Relaxed point defects in In3YO6 (Ia-3)

Each is one defect in a periodic cell, named by the atoms that it adds and removes. Nearby atoms may have rearranged, and its site needn't be the most stable one. Unless it was free, the lattice is the bulk crystal's, which may come from another functional.

One O vacancy (In24O47Y8, charge +2), loosely relaxed in r2SCAN:
79
Lattice="0 0 -10.2837 0 10.2837 0 10.2837 0 0" pbc="T T T"
In 7.711 5.475 -10.275
In 2.565 9.953 -10.281
In 5.15 2.581 -9.95
In 10.277 7.712 -9.952
O 6.682 3.95 -9.164
O 1.568 6.351 -9.174
O 4.011 8.652 -9.165
O 8.718 9.07 -9.178
O 9.209 1.557 -9.071
O 1.054 3.609 -9.094
O 6.236 6.719 -9.076
O 3.629 1.159 -9.032
O 6.365 1.079 -8.743
O 3.912 4.036 -8.717
O 9.096 6.215 -8.729
O 1.198 9.22 -8.716
In 4.93 10.084 -7.919
Y 2.438 2.623 -7.83
Y 7.727 2.571 -7.717
In 0.318 5.168 -7.688
In 5.44 5.159 -7.725
Y 2.539 7.736 -7.706
Y 7.754 7.663 -7.694
In 9.951 10.28 -7.708
O 1.286 1.106 -6.674
O 9.07 4.051 -6.678
O 3.94 6.303 -6.697
O 6.374 9.161 -6.715
O 6.086 3.453 -6.372
O 1.094 6.699 -6.331
O 9.213 8.726 -6.331
O 3.644 9.291 -6.318
O 8.772 1.202 -6.234
O 1.585 3.924 -6.227
O 6.685 6.277 -6.238
In 5.159 7.722 -5.472
In 0.003 2.581 -5.435
In 2.423 0.233 -5.098
In 7.736 4.818 -5.125
In 2.579 5.489 -5.138
In 7.746 9.959 -5.14
In 10.259 7.678 -4.794
In 5.239 2.67 -4.662
O 6.729 1.217 -4.041
O 3.608 3.954 -4.047
O 8.723 6.343 -4.041
O 6.245 8.743 -3.966
O 1.527 9.016 -4.029
O 3.959 1.132 -3.872
O 1.063 1.516 -3.902
O 9.198 3.583 -3.923
O 4.051 6.723 -3.946
O 6.391 4.099 -3.553
O 1.206 6.208 -3.578
O 9.08 9.194 -3.573
In 5.471 0.004 -2.618
Y 2.559 2.575 -2.581
In 9.954 5.146 -2.553
In 4.818 5.168 -2.558
Y 7.715 7.715 -2.568
Y 7.741 2.576 -2.53
Y 2.559 7.69 -2.546
In 0.306 10.254 -2.524
O 1.211 4.034 -1.561
O 6.352 6.231 -1.555
O 3.921 9.257 -1.613
O 9.089 1.089 -1.533
O 6.2 1.556 -1.218
O 4.044 3.572 -1.204
O 9.193 6.703 -1.197
O 1.095 8.731 -1.181
O 1.595 1.218 -1.06
O 8.732 3.944 -1.068
O 3.598 6.343 -1.098
O 6.683 9.093 -1.106
In 5.167 7.697 -0.372
In 10.272 2.569 -0.34
In 7.729 0.305 -0.012
In 2.568 4.842 -0.019

One O vacancy (In24O47Y8, charge +1, atomic moments summing to 0.6 μB), relaxed in r2SCAN:
79
Lattice="0 0 -10.2837 0 10.2837 0 10.2837 0 0" pbc="T T T"
In 2.571 9.953 -10.278
In -0.001 7.711 -9.954
In 5.153 2.58 -9.949
O 6.697 3.947 -9.185
O 1.569 6.348 -9.181
O 8.728 9.074 -9.186
O 3.608 1.183 -9.085
O 9.211 1.556 -9.078
O 1.088 3.584 -9.072
O 6.242 6.712 -9.084
O 4.044 8.696 -9.118
O 6.364 1.085 -8.742
O 3.93 4.049 -8.72
O 9.096 6.22 -8.73
O 1.204 9.208 -8.718
Y 2.508 2.612 -7.763
In 4.88 10.191 -7.812
In 9.959 -0.001 -7.71
Y 7.73 2.573 -7.723
In 0.326 5.159 -7.696
In 5.46 5.158 -7.722
Y 2.557 7.728 -7.708
Y 7.744 7.684 -7.702
O 1.266 1.102 -6.683
O 9.077 4.055 -6.687
O 3.943 6.279 -6.699
O 6.367 9.17 -6.711
O 6.172 3.532 -6.382
O 1.096 6.703 -6.335
O 9.21 8.728 -6.336
O 3.624 9.215 -6.275
O 8.764 1.202 -6.237
O 1.568 3.936 -6.224
O 6.696 6.313 -6.236
In 5.155 7.72 -5.471
In 0 2.581 -5.446
In 2.479 0.28 -5.101
In 7.715 4.81 -5.135
In 2.578 5.482 -5.137
In 7.729 9.961 -5.142
In 5.152 2.595 -4.807
In 10.267 7.692 -4.799
O 6.708 1.206 -4.052
O 3.582 3.95 -4.041
O 8.721 6.337 -4.048
O 6.241 8.733 -3.954
O 1.538 9.045 -4.038
O 1.061 1.536 -3.909
O 9.188 3.584 -3.93
O 4.051 6.716 -3.945
O 3.941 1.095 -3.725
O 6.338 4.044 -3.603
O 1.201 6.22 -3.579
O 9.079 9.19 -3.577
In 5.472 0 -2.597
Y 2.563 2.574 -2.575
Y 7.711 2.572 -2.559
In 4.814 5.144 -2.574
In 9.953 5.141 -2.563
Y 2.566 7.699 -2.555
Y 7.712 7.709 -2.573
In 0.31 10.265 -2.539
O 1.206 4.041 -1.552
O 6.346 6.221 -1.563
O 3.931 9.226 -1.58
O 9.083 1.094 -1.546
O 6.213 1.552 -1.207
O 4.047 3.571 -1.198
O 9.194 6.702 -1.201
O 1.095 8.73 -1.188
O 1.582 1.209 -1.067
O 8.728 3.939 -1.084
O 3.596 6.341 -1.096
O 6.694 9.082 -1.1
In 5.157 7.703 -0.353
In 10.279 2.571 -0.336
In 7.726 0.313 -0.011
In 2.575 4.829 -0.01
In 7.716 5.473 -0.001

One Y vacancy (In24O48Y7, charge -3), loosely relaxed in r2SCAN:
79
Lattice="0 0 -10.2837 0 10.2837 0 10.2837 0 0" pbc="T T T"
In 7.701 0.345 -10.263
In 7.75 5.466 -10.268
In 2.576 9.976 -10.263
In 2.565 4.737 -10.208
In 5.067 2.578 -9.879
In 0.021 7.7 -9.939
O 3.695 1.106 -9.296
O 0.988 3.695 -9.178
O 6.766 3.932 -9.202
O 1.587 6.379 -9.203
O 8.728 9.08 -9.191
O 9.181 1.541 -9.088
O 6.271 6.697 -9.094
O 4.062 8.662 -9.072
O 4.038 4.155 -8.837
O 6.379 1.081 -8.698
O 9.114 6.244 -8.707
O 1.196 9.179 -8.742
In 9.977 0.02 -7.708
In 4.739 0.076 -7.719
Y 7.714 2.571 -7.712
In 0.405 5.067 -7.705
In 5.45 5.122 -7.716
Y 2.573 7.712 -7.712
Y 7.713 7.713 -7.712
O 9.048 4.061 -6.726
O 3.947 6.246 -6.682
O 6.313 9.182 -6.718
O 1.106 0.987 -6.588
O 1.082 6.764 -6.352
O 6.247 3.601 -6.337
O 9.157 8.728 -6.33
O 8.661 1.21 -6.223
O 4.155 1.448 -6.248
O 6.699 6.345 -6.233
O 3.557 9.047 -6.222
O 1.447 4.036 -6.128
In 0.075 2.563 -5.545
In 5.122 7.725 -5.486
In 2.579 0.405 -5.217
In 7.726 4.797 -5.162
In 2.568 5.449 -5.162
In 7.677 9.96 -5.156
In 5.122 2.566 -4.835
In 0.015 7.748 -4.817
O 8.719 6.348 -4.057
O 6.698 1.189 -4.013
O 9.183 3.566 -3.971
O 3.602 3.946 -4.038
O 1.577 9.113 -4.04
O 1.081 1.585 -3.904
O 4.05 6.699 -3.938
O 6.227 8.719 -3.935
O 6.346 4.049 -3.586
O 1.19 6.27 -3.586
O 9.078 9.199 -3.577
O 3.932 1.08 -3.519
In 0.345 0.02 -2.583
Y 2.572 2.571 -2.57
Y 7.713 2.571 -2.57
In 4.798 5.122 -2.559
In 9.962 5.127 -2.607
Y 2.571 7.713 -2.57
Y 7.714 7.713 -2.57
In 5.466 0.015 -2.535
O 9.081 1.092 -1.555
O 1.212 4.061 -1.622
O 6.349 6.226 -1.564
O 3.954 9.155 -1.555
O 6.244 1.576 -1.17
O 4.063 3.556 -1.237
O 9.2 6.706 -1.206
O 1.093 8.727 -1.203
O 1.542 1.195 -1.103
O 8.729 3.954 -1.128
O 3.567 6.312 -1.102
O 6.708 9.077 -1.084
In 0.021 2.576 -0.307
In 5.128 7.677 -0.323

One Y vacancy (In24O48Y7, charge -2, atomic moments summing to 0.8 μB), loosely relaxed in r2SCAN:
79
Lattice="0 0 -10.2837 0 10.2837 0 10.2837 0 0" pbc="T T T"
In 7.704 0.339 -10.272
In 7.738 5.468 -10.272
In 2.565 9.971 -10.267
In 2.57 4.753 -10.225
In 5.086 2.574 -9.896
In 0.013 7.703 -9.944
O 3.685 1.119 -9.275
O 1.009 3.683 -9.166
O 6.744 3.934 -9.199
O 1.579 6.371 -9.202
O 8.726 9.08 -9.194
O 9.181 1.546 -9.087
O 6.256 6.697 -9.088
O 4.06 8.686 -9.074
O 4.027 4.135 -8.826
O 6.37 1.081 -8.707
O 9.107 6.237 -8.711
O 1.197 9.18 -8.738
In 9.971 0.015 -7.718
In 4.754 0.059 -7.712
Y 7.714 2.571 -7.712
In 0.389 5.083 -7.713
In 5.456 5.126 -7.706
Y 2.572 7.713 -7.712
Y 7.714 7.713 -7.712
O 9.056 4.061 -6.719
O 3.946 6.245 -6.687
O 6.32 9.188 -6.713
O 1.116 1.006 -6.598
O 1.084 6.74 -6.35
O 4.134 1.459 -6.259
O 6.246 3.596 -6.338
O 9.171 8.728 -6.336
O 8.682 1.208 -6.226
O 6.701 6.345 -6.231
O 3.565 9.055 -6.222
O 1.459 4.024 -6.149
In 0.058 2.568 -5.529
In 5.131 7.723 -5.481
In 2.573 0.389 -5.2
In 7.724 4.802 -5.153
In 2.578 5.455 -5.157
In 7.69 9.958 -5.152
In 5.127 2.576 -4.829
In 0.013 7.737 -4.816
O 8.724 6.346 -4.054
O 6.698 1.194 -4.027
O 9.189 3.57 -3.964
O 3.597 3.946 -4.039
O 1.573 9.106 -4.045
O 1.081 1.578 -3.912
O 4.053 6.7 -3.938
O 6.229 8.722 -3.936
O 6.345 4.051 -3.583
O 1.196 6.256 -3.587
O 9.08 9.196 -3.58
O 3.934 1.083 -3.541
In 0.34 0.012 -2.581
Y 2.572 2.571 -2.571
Y 7.715 2.571 -2.571
In 4.803 5.13 -2.561
In 9.96 5.13 -2.595
Y 2.572 7.713 -2.57
Y 7.714 7.713 -2.57
In 5.468 0.011 -2.547
O 9.082 1.09 -1.557
O 1.21 4.058 -1.6
O 6.347 6.229 -1.56
O 3.947 9.17 -1.554
O 6.239 1.572 -1.177
O 4.063 3.564 -1.229
O 9.198 6.702 -1.205
O 1.09 8.726 -1.203
O 1.547 1.196 -1.102
O 8.729 3.947 -1.114
O 3.57 6.319 -1.095
O 6.703 9.079 -1.087
In 0.016 2.565 -0.312
In 5.131 7.689 -0.325

One In vacancy (In23O48Y8, charge -3), loosely relaxed in r2SCAN:
79
Lattice="0 0 -10.2837 0 10.2837 0 10.2837 0 0" pbc="T T T"
In 7.693 0.345 -10.276
In 7.737 5.474 -10.254
In 2.601 4.816 -10.246
In 5.151 2.501 -9.935
In 0.04 7.703 -9.925
O 3.407 1.386 -9.486
O 3.879 8.548 -9.252
O 6.73 3.959 -9.174
O 1.576 6.34 -9.155
O 8.742 9.087 -9.222
O 9.239 1.57 -9.06
O 1.1 3.595 -9.086
O 6.244 6.697 -9.104
O 6.413 1.153 -8.842
O 3.97 4.052 -8.71
O 9.09 6.254 -8.708
O 1.185 9.205 -8.726
Y 2.644 2.459 -7.756
Y 7.642 2.481 -7.697
In 0.353 5.14 -7.714
In 5.493 5.14 -7.714
Y 2.644 7.822 -7.671
Y 7.642 7.799 -7.732
In 9.957 10.281 -7.714
O 1.185 1.074 -6.704
O 9.09 4.026 -6.721
O 3.97 6.229 -6.718
O 6.411 9.125 -6.587
O 9.239 8.71 -6.369
O 6.245 3.584 -6.325
O 1.576 3.94 -6.272
O 6.73 6.322 -6.255
O 1.1 6.684 -6.342
O 8.741 1.192 -6.208
O 3.879 1.732 -6.176
O 3.406 8.894 -5.942
In 0.04 2.577 -5.505
In 5.149 7.779 -5.493
In 7.736 4.808 -5.176
In 2.602 5.464 -5.183
In 7.692 9.934 -5.154
In 2.612 0.348 -5.142
In 5.119 2.582 -4.797
In 0.018 7.718 -4.832
O 6.713 1.21 -4.062
O 9.214 3.593 -3.954
O 3.553 3.956 -3.996
O 8.738 6.339 -4.047
O 4.089 6.672 -3.958
O 1.482 9.13 -4.004
O 1.103 1.596 -3.936
O 6.231 8.698 -3.869
O 6.352 4.062 -3.592
O 1.214 6.23 -3.6
O 9.052 9.189 -3.586
O 3.954 1.1 -3.506
Y 7.72 2.578 -2.59
In 4.803 5.14 -2.572
In 9.981 5.141 -2.572
Y 2.595 7.735 -2.633
Y 7.72 7.702 -2.555
In 0.308 10.282 -2.573
In 5.496 10.281 -2.573
Y 2.595 2.546 -2.512
O 9.053 1.092 -1.559
O 6.352 6.217 -1.555
O 3.954 9.181 -1.64
O 1.214 4.05 -1.546
O 6.231 1.581 -1.277
O 4.09 3.607 -1.186
O 9.214 6.688 -1.191
O 1.103 8.685 -1.209
O 1.481 1.151 -1.141
O 8.737 3.942 -1.099
O 3.553 6.324 -1.149
O 6.714 9.07 -1.083
In 0.018 2.563 -0.313
In 5.119 7.698 -0.35
In 2.612 9.932 -0.004

One In vacancy (In23O48Y8, charge -2, atomic moments summing to 0.8 μB), loosely relaxed in r2SCAN:
79
Lattice="0 0 -10.2837 0 10.2837 0 10.2837 0 0" pbc="T T T"
In 7.733 5.465 -10.263
In 2.594 4.818 -10.248
In 5.153 2.527 -9.948
In 0.035 7.702 -9.931
O 3.435 1.357 -9.477
O 6.726 3.942 -9.176
O 1.575 6.343 -9.156
O 3.886 8.554 -9.245
O 8.74 9.087 -9.221
O 9.214 1.571 -9.062
O 1.1 3.589 -9.083
O 6.238 6.685 -9.107
O 6.397 1.141 -8.83
O 3.966 4.045 -8.712
O 9.088 6.249 -8.713
O 1.182 9.205 -8.73
Y 2.634 2.466 -7.75
Y 7.655 7.776 -7.755
In 9.953 -0.001 -7.716
Y 7.655 2.503 -7.678
In 0.351 5.139 -7.715
In 5.484 5.139 -7.714
Y 2.634 7.813 -7.679
O 1.182 1.074 -6.7
O 9.087 4.033 -6.715
O 3.966 6.236 -6.715
O 6.4 9.137 -6.595
O 9.21 8.71 -6.367
O 6.24 3.595 -6.324
O 1.575 3.939 -6.273
O 6.728 6.338 -6.254
O 1.1 6.691 -6.346
O 8.739 1.192 -6.208
O 3.887 1.728 -6.184
O 3.443 8.926 -5.953
In 0.036 2.578 -5.499
In 5.155 7.746 -5.477
In 7.733 4.814 -5.167
In 2.595 5.46 -5.179
In 2.603 0.37 -5.132
In 7.704 9.946 -5.138
In 5.123 2.586 -4.792
In 0.01 7.713 -4.835
O 6.709 1.209 -4.056
O 9.214 3.595 -3.955
O 3.556 3.956 -4
O 8.736 6.342 -4.047
O 4.082 6.672 -3.955
O 1.501 9.12 -4.029
O 1.098 1.591 -3.929
O 6.244 8.703 -3.889
O 6.354 4.061 -3.59
O 1.21 6.229 -3.604
O 9.07 9.188 -3.585
O 3.953 1.104 -3.508
In 0.317 -0.001 -2.572
Y 7.726 2.578 -2.592
In 4.809 5.139 -2.572
In 9.98 5.14 -2.572
Y 2.591 7.724 -2.628
Y 7.728 7.703 -2.551
In 5.492 10.282 -2.572
Y 2.591 2.555 -2.516
O 9.067 1.092 -1.561
O 6.354 6.22 -1.558
O 3.953 9.176 -1.637
O 1.21 4.05 -1.542
O 6.243 1.577 -1.257
O 4.083 3.608 -1.187
O 9.214 6.686 -1.19
O 1.099 8.69 -1.217
O 1.499 1.16 -1.119
O 8.736 3.939 -1.099
O 3.557 6.324 -1.143
O 6.71 9.072 -1.089
In 5.123 7.696 -0.355
In 0.011 2.567 -0.31
In 7.703 0.336 -0.003
In 2.601 9.914 -0.014

One interstitial O atom (In24O49Y8, charge -2), loosely relaxed in r2SCAN:
81
Lattice="0 0 -10.2837 0 10.2837 0 10.2837 0 0" pbc="T T T"
In 2.58 4.839 -10.274
In 7.729 5.491 -10.282
In 2.618 9.933 -10.273
In 10.194 7.866 -10.023
In 5.184 2.551 -9.945
O 3.6 1.199 -9.181
O 6.704 3.966 -9.181
O 1.571 6.357 -9.171
O 9.228 1.585 -9.109
O 1.105 3.603 -9.086
O 6.223 6.694 -9.052
O 4.059 8.723 -9.049
O 8.578 9.191 -8.892
O 6.355 1.118 -8.713
O 3.947 4.043 -8.714
O 9.089 6.293 -8.72
O 1.171 9.224 -8.705
In 4.841 0.011 -7.706
In 9.933 0.013 -7.669
Y 2.564 2.563 -7.722
Y 7.737 2.574 -7.745
In 5.466 5.147 -7.697
In 0.339 5.184 -7.732
Y 2.539 7.737 -7.71
Y 7.708 7.695 -7.653
O 1.2 1.103 -6.684
O 9.099 4.083 -6.713
O 3.933 6.254 -6.698
O 6.319 9.196 -6.647
O 6.254 3.587 -6.351
O 4.043 1.57 -6.339
O 1.104 6.702 -6.32
O 9.219 8.695 -6.332
O 8.724 1.235 -6.224
O 1.571 3.945 -6.242
O 6.666 6.336 -6.188
O 3.572 9.098 -6.202
In 0.012 2.578 -5.445
In 5.16 7.737 -5.423
In 2.551 0.339 -5.101
In 7.737 4.861 -5.126
In 2.588 5.464 -5.138
In 7.714 9.965 -5.14
In 5.147 2.587 -4.82
In 0.005 7.727 -4.792
O 6.694 1.233 -4.063
O 9.197 3.634 -3.966
O 3.587 3.933 -4.031
O 8.738 6.39 -4.008
O 1.568 9.085 -3.995
O 1.114 1.568 -3.927
O 4.097 6.664 -3.949
O 6.278 8.737 -3.893
O 9.113 9.264 -3.733
O 3.965 1.102 -3.582
O 6.337 4.094 -3.619
O 1.235 6.221 -3.59
In 5.493 0.004 -2.557
Y 7.696 2.63 -2.578
In 9.968 5.141 -2.573
Y 2.633 7.706 -2.59
Y 2.575 2.539 -2.549
In 4.862 5.157 -2.548
Y 7.891 7.889 -2.393
In 0.263 10.187 -2.411
O 9.182 1.383 -1.695
O 1.236 4.058 -1.561
O 3.953 9.216 -1.589
O 6.392 6.276 -1.547
O 6.29 1.567 -1.198
O 4.083 3.572 -1.187
O 9.266 6.546 -1.173
O 1.583 1.175 -1.058
O 8.696 3.949 -1.069
O 3.637 6.318 -1.089
O 1.388 8.588 -1.104
O 9.17 9.164 -1.11
O 6.55 9.114 -1.022
In 0.013 2.617 -0.351
In 5.145 7.714 -0.318
In 7.871 0.263 -0.094

One interstitial O atom (In24O49Y8, charge -1, atomic moments summing to 0.9 μB), loosely relaxed in r2SCAN:
81
Lattice="0 0 -10.2837 0 10.2837 0 10.2837 0 0" pbc="T T T"
In 2.578 4.841 -10.274
In 7.728 5.48 -10.277
In 2.602 9.952 -10.27
In 10.22 7.789 -9.95
In 5.169 2.567 -9.944
O 3.598 1.207 -9.181
O 6.703 3.96 -9.18
O 1.561 6.366 -9.178
O 9.231 1.587 -9.085
O 1.107 3.607 -9.08
O 6.231 6.7 -9.059
O 4.062 8.733 -9.062
O 8.626 9.167 -8.957
O 6.363 1.112 -8.72
O 3.945 4.057 -8.713
O 9.077 6.266 -8.704
O 1.185 9.218 -8.721
In 4.836 0.015 -7.705
In 9.948 0.014 -7.669
Y 2.572 2.575 -7.712
Y 7.733 2.584 -7.723
In 0.34 5.17 -7.719
In 5.47 5.15 -7.696
Y 2.562 7.733 -7.707
Y 7.705 7.702 -7.655
O 1.207 1.104 -6.681
O 9.097 4.078 -6.698
O 3.94 6.253 -6.694
O 6.327 9.202 -6.656
O 4.052 1.572 -6.337
O 6.25 3.592 -6.343
O 1.109 6.702 -6.33
O 9.218 8.704 -6.345
O 8.729 1.229 -6.225
O 1.569 3.945 -6.23
O 6.675 6.343 -6.191
O 3.58 9.098 -6.211
In 0.009 2.579 -5.449
In 5.158 7.737 -5.429
In 2.564 0.34 -5.112
In 7.732 4.851 -5.126
In 2.59 5.466 -5.139
In 7.715 9.971 -5.144
In 5.146 2.59 -4.815
In 0.016 7.728 -4.808
O 6.697 1.231 -4.057
O 9.194 3.614 -3.95
O 3.589 3.939 -4.03
O 8.753 6.374 -4.024
O 1.577 9.089 -4.012
O 1.105 1.572 -3.92
O 4.085 6.683 -3.942
O 6.274 8.736 -3.895
O 9.117 9.254 -3.724
O 3.959 1.096 -3.577
O 6.337 4.096 -3.604
O 1.235 6.228 -3.589
In 5.495 0.009 -2.562
Y 7.687 2.626 -2.57
In 9.977 5.131 -2.575
Y 2.621 7.709 -2.594
Y 2.585 2.553 -2.547
In 4.85 5.165 -2.548
Y 7.868 7.817 -2.462
In 0.277 10.262 -2.498
O 9.121 1.301 -1.62
O 1.232 4.051 -1.556
O 3.963 9.202 -1.557
O 6.386 6.281 -1.545
O 6.26 1.569 -1.196
O 4.077 3.59 -1.187
O 9.272 6.555 -1.171
O 1.265 8.651 -1.158
O 1.564 1.183 -1.067
O 8.706 3.942 -1.072
O 3.622 6.342 -1.082
O 9.209 9.086 -1.133
O 6.647 9.126 -1.044
In 0.01 2.614 -0.335
In 5.161 7.721 -0.317
In 7.824 0.323 -0.028

One interstitial Y atom (In24O48Y9, charge +3), loosely relaxed in r2SCAN:
81
Lattice="0 0 -10.2837 0 10.2837 0 10.2837 0 0" pbc="T T T"
In 7.336 0.206 -10.259
Y 0.002 10.282 -10.281
In 2.662 4.849 -10.244
In 0.026 7.33 -10.079
In 5.181 2.66 -9.926
O 8.699 9.06 -9.363
O 6.751 3.908 -9.157
O 1.635 6.381 -9.176
O 3.699 1.291 -9.112
O 9.36 1.582 -9.061
O 6.233 6.668 -9.115
O 4.129 8.769 -9.1
O 1.172 3.694 -8.994
O 9.098 6.153 -8.77
O 3.991 4.095 -8.701
O 1.222 9.361 -8.695
O 6.386 1.104 -8.649
Y 7.722 7.685 -7.78
Y 7.78 2.563 -7.684
In 5.506 5.147 -7.677
Y 2.599 7.78 -7.72
In 4.851 0.04 -7.623
Y 2.642 2.64 -7.644
In 0.36 5.179 -7.625
In 10.081 10.261 -7.331
O 6.376 9.158 -6.752
O 9.116 4.052 -6.667
O 3.945 6.265 -6.722
O 1.293 1.176 -6.584
O 1.126 6.752 -6.375
O 9.179 8.651 -6.384
O 4.096 1.583 -6.294
O 6.265 3.562 -6.34
O 6.723 6.34 -6.265
O 8.77 1.186 -6.153
O 1.585 3.992 -6.191
O 3.617 9.115 -6.233
In 5.139 7.678 -5.505
In 0.041 2.664 -5.433
In 7.626 9.925 -5.179
In 2.662 0.359 -5.104
In 7.678 4.78 -5.147
In 2.607 5.506 -5.138
In 5.147 2.607 -4.779
In 10.245 7.624 -4.85
O 6.669 1.169 -4.051
O 8.701 6.295 -4.096
O 1.516 9.1 -4.128
O 3.563 3.945 -4.02
O 6.191 8.701 -3.992
O 1.106 1.637 -3.899
O 9.159 3.535 -3.909
O 4.021 6.722 -3.944
O 8.996 9.113 -3.694
O 6.341 4.02 -3.563
O 1.17 6.233 -3.616
O 3.91 1.127 -3.534
In 0.209 0.028 -2.948
In 9.926 5.105 -2.66
In 5.435 10.244 -2.663
Y 7.685 2.505 -2.564
In 4.78 5.138 -2.607
Y 7.644 7.644 -2.641
Y 2.506 7.72 -2.599
Y 2.565 2.6 -2.505
O 9.067 0.93 -1.583
O 6.294 6.189 -1.584
O 3.901 9.178 -1.636
O 1.185 4.128 -1.515
O 9.111 6.585 -1.292
O 6.156 1.515 -1.186
O 4.053 3.616 -1.169
O 0.928 8.695 -1.216
O 6.587 8.995 -1.174
O 8.649 3.899 -1.105
O 3.533 6.374 -1.126
O 1.587 1.215 -0.932
In 5.105 7.624 -0.36
In 10.257 2.947 -0.207
In 7.621 5.432 -0.04
In 2.952 10.079 -0.028

One interstitial Y atom (In24O48Y9, charge +2, atomic moments summing to 0.7 μB), loosely relaxed in r2SCAN:
81
Lattice="0 0 -10.2837 0 10.2837 0 10.2837 0 0" pbc="T T T"
In 2.645 4.837 -10.259
Y 0.002 10.282 -10.281
In 7.366 0.27 -10.245
In 0.04 7.364 -10.014
In 5.157 2.647 -9.931
O 8.732 9.057 -9.303
O 6.737 3.915 -9.167
O 1.63 6.343 -9.154
O 3.663 1.257 -9.149
O 9.301 1.55 -9.058
O 6.228 6.667 -9.1
O 4.135 8.746 -9.086
O 1.137 3.66 -9.027
O 6.345 1.129 -8.654
O 3.968 4.075 -8.703
O 9.086 6.149 -8.747
O 1.227 9.302 -8.729
Y 7.711 7.679 -7.759
Y 2.607 2.606 -7.678
Y 7.759 2.574 -7.679
In 5.49 5.138 -7.686
Y 2.605 7.758 -7.709
In 4.838 0.025 -7.64
In 0.353 5.155 -7.637
In 10.016 10.246 -7.364
O 9.101 4.056 -6.667
O 3.946 6.254 -6.714
O 6.37 9.167 -6.736
O 1.259 1.137 -6.621
O 1.117 6.735 -6.37
O 4.076 1.581 -6.317
O 6.255 3.57 -6.339
O 6.715 6.339 -6.255
O 9.155 8.655 -6.344
O 1.583 3.968 -6.21
O 3.618 9.1 -6.228
O 8.748 1.199 -6.149
In 5.147 7.686 -5.489
In 0.026 2.645 -5.446
In 7.638 9.931 -5.156
In 2.648 0.353 -5.128
In 7.687 4.796 -5.138
In 2.599 5.489 -5.147
In 5.139 2.599 -4.795
In 10.26 7.64 -4.838
O 6.668 1.184 -4.056
O 8.704 6.318 -4.075
O 1.539 9.085 -4.134
O 3.57 3.945 -4.03
O 6.21 8.703 -3.968
O 1.131 1.631 -3.94
O 9.169 3.549 -3.915
O 4.031 6.714 -3.945
O 9.028 9.148 -3.661
O 6.34 4.03 -3.57
O 1.185 6.228 -3.618
O 3.916 1.117 -3.548
In 0.273 0.04 -2.919
Y 7.68 2.526 -2.575
In 4.796 5.146 -2.599
In 9.932 5.128 -2.647
Y 2.527 7.709 -2.605
Y 7.679 7.678 -2.606
In 5.447 10.259 -2.645
Y 2.576 2.605 -2.526
O 6.318 6.21 -1.581
O 3.941 9.154 -1.63
O 9.062 0.985 -1.55
O 1.199 4.134 -1.537
O 9.149 6.622 -1.258
O 6.151 1.538 -1.199
O 4.058 3.617 -1.184
O 0.986 8.73 -1.223
O 8.654 3.94 -1.13
O 3.549 6.369 -1.117
O 6.623 9.027 -1.137
O 1.552 1.222 -0.986
In 5.129 7.636 -0.353
In 10.244 2.919 -0.27
In 7.64 5.446 -0.025
In 2.92 10.014 -0.039

One interstitial In atom (In25O48Y8, charge +3), relaxed in r2SCAN:
81
Lattice="0 0 -10.2837 0 10.2837 0 10.2837 0 0" pbc="T T T"
In 2.907 10.074 -10.28
In 2.653 4.858 -10.242
In 10.28 7.377 -10.073
In 5.182 2.654 -9.931
O 8.761 9.051 -9.399
O 6.751 3.906 -9.161
O 1.617 6.408 -9.195
O 3.706 1.291 -9.112
O 9.402 1.524 -9.051
O 6.24 6.672 -9.118
O 4.126 8.764 -9.09
O 1.173 3.702 -8.992
O 9.09 6.157 -8.764
O 1.234 9.399 -8.76
O 6.411 1.088 -8.669
O 3.99 4.102 -8.701
Y 7.725 7.69 -7.781
Y 7.782 2.561 -7.691
In 5.506 5.151 -7.683
Y 2.593 7.782 -7.722
In 4.859 0.042 -7.632
Y 2.645 2.644 -7.64
In 0.355 5.181 -7.631
In 10.073 0.006 -7.377
O 6.38 9.16 -6.75
O 9.12 4.044 -6.671
O 3.942 6.274 -6.724
O 1.293 1.173 -6.581
O 1.123 6.75 -6.379
O 9.196 8.668 -6.409
O 4.102 1.583 -6.295
O 6.274 3.559 -6.343
O 6.726 6.343 -6.274
O 8.764 1.195 -6.157
O 1.584 3.989 -6.183
O 3.613 9.118 -6.24
In 5.134 7.683 -5.506
In 0.043 2.651 -5.425
In 7.684 4.778 -5.151
In 7.632 9.931 -5.181
In 2.654 0.353 -5.103
In 2.601 5.506 -5.133
In 10.243 7.632 -4.858
In 5.152 2.601 -4.778
O 8.701 6.295 -4.101
O 1.522 9.09 -4.126
O 6.673 1.165 -4.045
O 3.56 3.941 -4.011
O 6.184 8.701 -3.989
O 1.088 1.616 -3.874
O 9.163 3.535 -3.905
O 4.011 6.725 -3.941
O 8.993 9.112 -3.703
O 6.344 4.01 -3.559
O 1.166 6.239 -3.613
O 3.906 1.123 -3.534
In 0.213 10.278 -2.905
In 9.932 5.103 -2.653
In 5.427 10.242 -2.652
Y 7.692 2.502 -2.561
In 4.779 5.133 -2.601
Y 7.641 7.64 -2.644
Y 2.504 7.723 -2.593
Y 2.561 2.594 -2.503
O 6.296 6.183 -1.583
O 3.875 9.196 -1.616
O 9.052 0.885 -1.524
O 1.196 4.127 -1.521
O 9.113 6.581 -1.292
O 6.158 1.521 -1.195
O 4.046 3.612 -1.166
O 0.885 8.76 -1.234
O 6.581 8.993 -1.172
O 8.669 3.875 -1.089
O 3.535 6.379 -1.123
O 1.525 1.233 -0.886
In 5.103 7.631 -0.353
In 0.007 2.905 -0.213
In 0.001 0 -0.001
In 7.379 0.212 -0.007
In 7.633 5.425 -0.042
